Relaxed point defects in Ca5Pt2Sb (I4/mcm)

Each is one defect in a periodic cell, named by the atoms that it adds and removes. Nearby atoms may have rearranged, and its site needn't be the most stable one. Unless it was free, the lattice is the bulk crystal's, which may come from another functional.

One interstitial H atom (Ca10HPt4Sb2), relaxed in r2SCAN with the lattice free:
17
Lattice="-7.7954 0 0 0 -7.7954 0 11.6931 11.6931 7.1536" pbc="T T T"
Pt -6.799 -4.907 0.013
Pt -0.974 -2.936 0.013
Ca 1.32 -2.613 1.91
Ca -1.297 2.566 1.91
Ca -2.63 -1.28 1.96
Ca 2.653 1.232 1.96
Sb 0.011 -0.024 3.562
H 3.909 -0.024 3.563
Sb 3.909 3.874 3.562
Ca 5.165 1.232 5.165
Ca 1.32 2.566 5.215
Ca 6.499 5.182 5.215
Ca 2.653 6.515 5.165
Pt 8.792 4.859 7.112
Ca 7.807 7.772 7.139
Pt 6.821 10.684 7.112
Ca 3.909 11.669 7.139
